Relaxed crystal structures

Y3RuSb4 (R-3m), relaxed in r2SCAN+rVV10:
{"group": "R-3m", "cell": {"a": 4.286, "c": 39.631}, "sites": [["Y", "3a", 0, 0, 0], ["Y", "6c", 0, 0, 0.0954], ["Ru", "3b", 0, 0, 0.5], ["Sb", "6c", 0, 0, 0.1941], ["Sb", "6c", 0, 0, 0.3809]]}

Y3RuSb4 (R-3m), relaxed in r2SCAN+rVV10:
{"group": "R-3m", "cell": {"a": 4.337, "c": 39.314}, "sites": [["Ru", "3a", 0, 0, 0], ["Y", "3b", 0, 0, 0.5], ["Y", "6c", 0, 0, 0.0766], ["Sb", "6c", 0, 0, 0.3611], ["Sb", "6c", 0, 0, 0.2124]]}

Y3RuSb4 (P4/nmm), relaxed in r2SCAN+rVV10:
{"group": "P4/nmm", "origin": 2, "cell": {"a": 4.359, "c": 23.106}, "sites": [["Sb", "2a", 0.75, 0.25, 0], ["Ru", "2c", 0.25, 0.25, 0.0618], ["Sb", "2c", 0.25, 0.25, 0.1727], ["Y", "2c", 0.25, 0.25, 0.842], ["Y", "2c", 0.25, 0.25, 0.3031], ["Sb", "2c", 0.25, 0.25, 0.7041], ["Sb", "2c", 0.25, 0.25, 0.4351], ["Y", "2c", 0.25, 0.25, 0.5693]]}

Y3RuSb4 (P4/nmm), no spin, relaxed in r2SCAN+rVV10:
{"group": "P4/nmm", "origin": 2, "cell": {"a": 4.397, "c": 21.532}, "sites": [["Sb", "2a", 0.75, 0.25, 0], ["Ru", "2b", 0.75, 0.25, 0.5], ["Y", "2c", 0.25, 0.25, 0.117], ["Sb", "2c", 0.25, 0.25, 0.8679], ["Sb", "2c", 0.25, 0.25, 0.2656], ["Y", "2c", 0.25, 0.25, 0.7294], ["Y", "2c", 0.25, 0.25, 0.4074], ["Sb", "2c", 0.25, 0.25, 0.5718]]}

Y3RuSb4 (R-3m), no spin, relaxed in r2SCAN+rVV10:
{"group": "R-3m", "cell": {"a": 4.311, "c": 38.567}, "sites": [["Ru", "3a", 0, 0, 0], ["Y", "3b", 0, 0, 0.5], ["Y", "6c", 0, 0, 0.2603], ["Sb", "6c", 0, 0, 0.3611], ["Sb", "6c", 0, 0, 0.1197]]}

Y3RuSb4 (Pmc21), relaxed in r2SCAN+rVV10:
{"group": "Pmc2_1", "cell": {"a": 55.886, "b": 6.205, "c": 6.129}, "sites": [["Ru", "2a", 0, 0.9487, 0.005], ["Sb", "2a", 0, 0.3286, 0.1862], ["Ru", "4c", 0.0329, 0.5608, 0.9925], ["Sb", "4c", 0.0354, 0.1519, 0.7975], ["Ru", "4c", 0.0731, 0.9788, -0.0107], ["Sb", "4c", 0.0649, 0.3443, 0.2051], ["Sb", "4c", 0.1059, 0.2478, 0.746], ["Y", "4c", 0.1161, 0.2431, 0.2425], ["Sb", "4c", 0.1691, 0.2513, 0.2507], ["Y", "4c", 0.1672, 0.2493, 0.7507], ["Sb", "4c", 0.2226, 0.2496, 0.7506], ["Y", "4c", 0.2241, 0.2499, 0.2505], ["Sb", "4c", 0.2788, 0.2502, 0.2506], ["Y", "4c", 0.2784, 0.2501, 0.7507], ["Sb", "4c", 0.3338, 0.2499, 0.7508], ["Y", "4c", 0.3341, 0.25, 0.2508], ["Sb", "4c", 0.3893, 0.25, 0.2508], ["Y", "4c", 0.3892, 0.2501, 0.7508], ["Sb", "4c", 0.4446, 0.25, 0.7508], ["Y", "4c", 0.4446, 0.25, 0.2508], ["Sb", "2b", 0.5, 0.25, 0.2508], ["Y", "2b", 0.5, 0.25, 0.7508]]}

Y3RuSb4 (P63/mmc), relaxed in r2SCAN+rVV10:
{"group": "P6_3/mmc", "cell": {"a": 4.292, "c": 53.435}, "sites": [["Sb", "2a", 0, 0, 0], ["Y", "4f", "1/3", "2/3", 0.0339], ["Sb", "4f", "2/3", "1/3", 0.0679], ["Y", "4e", 0, 0, 0.1016], ["Sb", "4f", "1/3", "2/3", 0.1357], ["Y", "4f", "2/3", "1/3", 0.1687], ["Sb", "4e", 0, 0, 0.2049], ["Ru", "4f", "2/3", "1/3", 0.2258], ["Sb", "2c", "1/3", "2/3", 0.25]]}

Y3RuSb4 (P-3m1), relaxed in r2SCAN+rVV10:
{"group": "P-3m1", "cell": {"a": 4.3, "c": 105.947}, "sites": [["Sb", "1a", 0, 0, 0], ["Ru", "2d", "1/3", "2/3", 0.0089], ["Sb", "2d", "2/3", "1/3", 0.0222], ["Ru", "2d", "1/3", "2/3", 0.0353], ["Sb", "2c", 0, 0, 0.0445], ["Ru", "2d", "2/3", "1/3", 0.0529], ["Sb", "2d", "1/3", "2/3", 0.0669], ["Ru", "2d", "2/3", "1/3", 0.0784], ["Sb", "2c", 0, 0, 0.0889], ["Y", "2d", "2/3", "1/3", 0.1072], ["Sb", "2d", "1/3", "2/3", 0.1237], ["Y", "2c", 0, 0, 0.141], ["Sb", "2d", "2/3", "1/3", 0.1579], ["Y", "2d", "1/3", "2/3", 0.1751], ["Sb", "2c", 0, 0, 0.1921], ["Y", "2d", "2/3", "1/3", 0.2092], ["Sb", "2d", "1/3", "2/3", 0.2263], ["Y", "2c", 0, 0, 0.2434], ["Sb", "2d", "2/3", "1/3", 0.2605], ["Y", "2d", "1/3", "2/3", 0.2776], ["Sb", "2c", 0, 0, 0.2947], ["Y", "2d", "2/3", "1/3", 0.3118], ["Sb", "2d", "1/3", "2/3", 0.3289], ["Y", "2c", 0, 0, 0.346], ["Sb", "2d", "2/3", "1/3", 0.3631], ["Y", "2d", "1/3", "2/3", 0.3803], ["Sb", "2c", 0, 0, 0.3974], ["Y", "2d", "2/3", "1/3", 0.4145], ["Sb", "2d", "1/3", "2/3", 0.4316], ["Y", "2c", 0, 0, 0.4487], ["Sb", "2d", "2/3", "1/3", 0.4658], ["Y", "2d", "1/3", "2/3", 0.4829], ["Sb", "1b", 0, 0, 0.5]]}

Y3RuSb4 (Pbcm), relaxed in r2SCAN+rVV10:
{"group": "Pbcm", "cell": {"a": 22.129, "b": 6.207, "c": 12.363}, "sites": [["Y", "4c", 0.0692, 0.25, 0], ["Y", "4c", 0.347, 0.25, 0], ["Y", "4c", 0.7902, 0.25, 0], ["Y", "4d", 0.0665, 0.751, 0.25], ["Y", "4d", 0.2106, 0.2497, 0.25], ["Y", "4d", 0.3385, 0.7342, 0.25], ["Ru", "8e", 0.4386, 0.5375, 0.6325], ["Sb", "4c", 0.2096, 0.25, 0], ["Sb", "4c", 0.4891, 0.25, 0], ["Sb", "4c", 0.6424, 0.25, 0], ["Sb", "4c", 0.9295, 0.25, 0], ["Sb", "4d", 0.0721, 0.2509, 0.25], ["Sb", "4d", 0.2048, 0.7511, 0.25], ["Sb", "4d", 0.3647, 0.247, 0.25], ["Sb", "4d", 0.4712, 0.6127, 0.25]]}
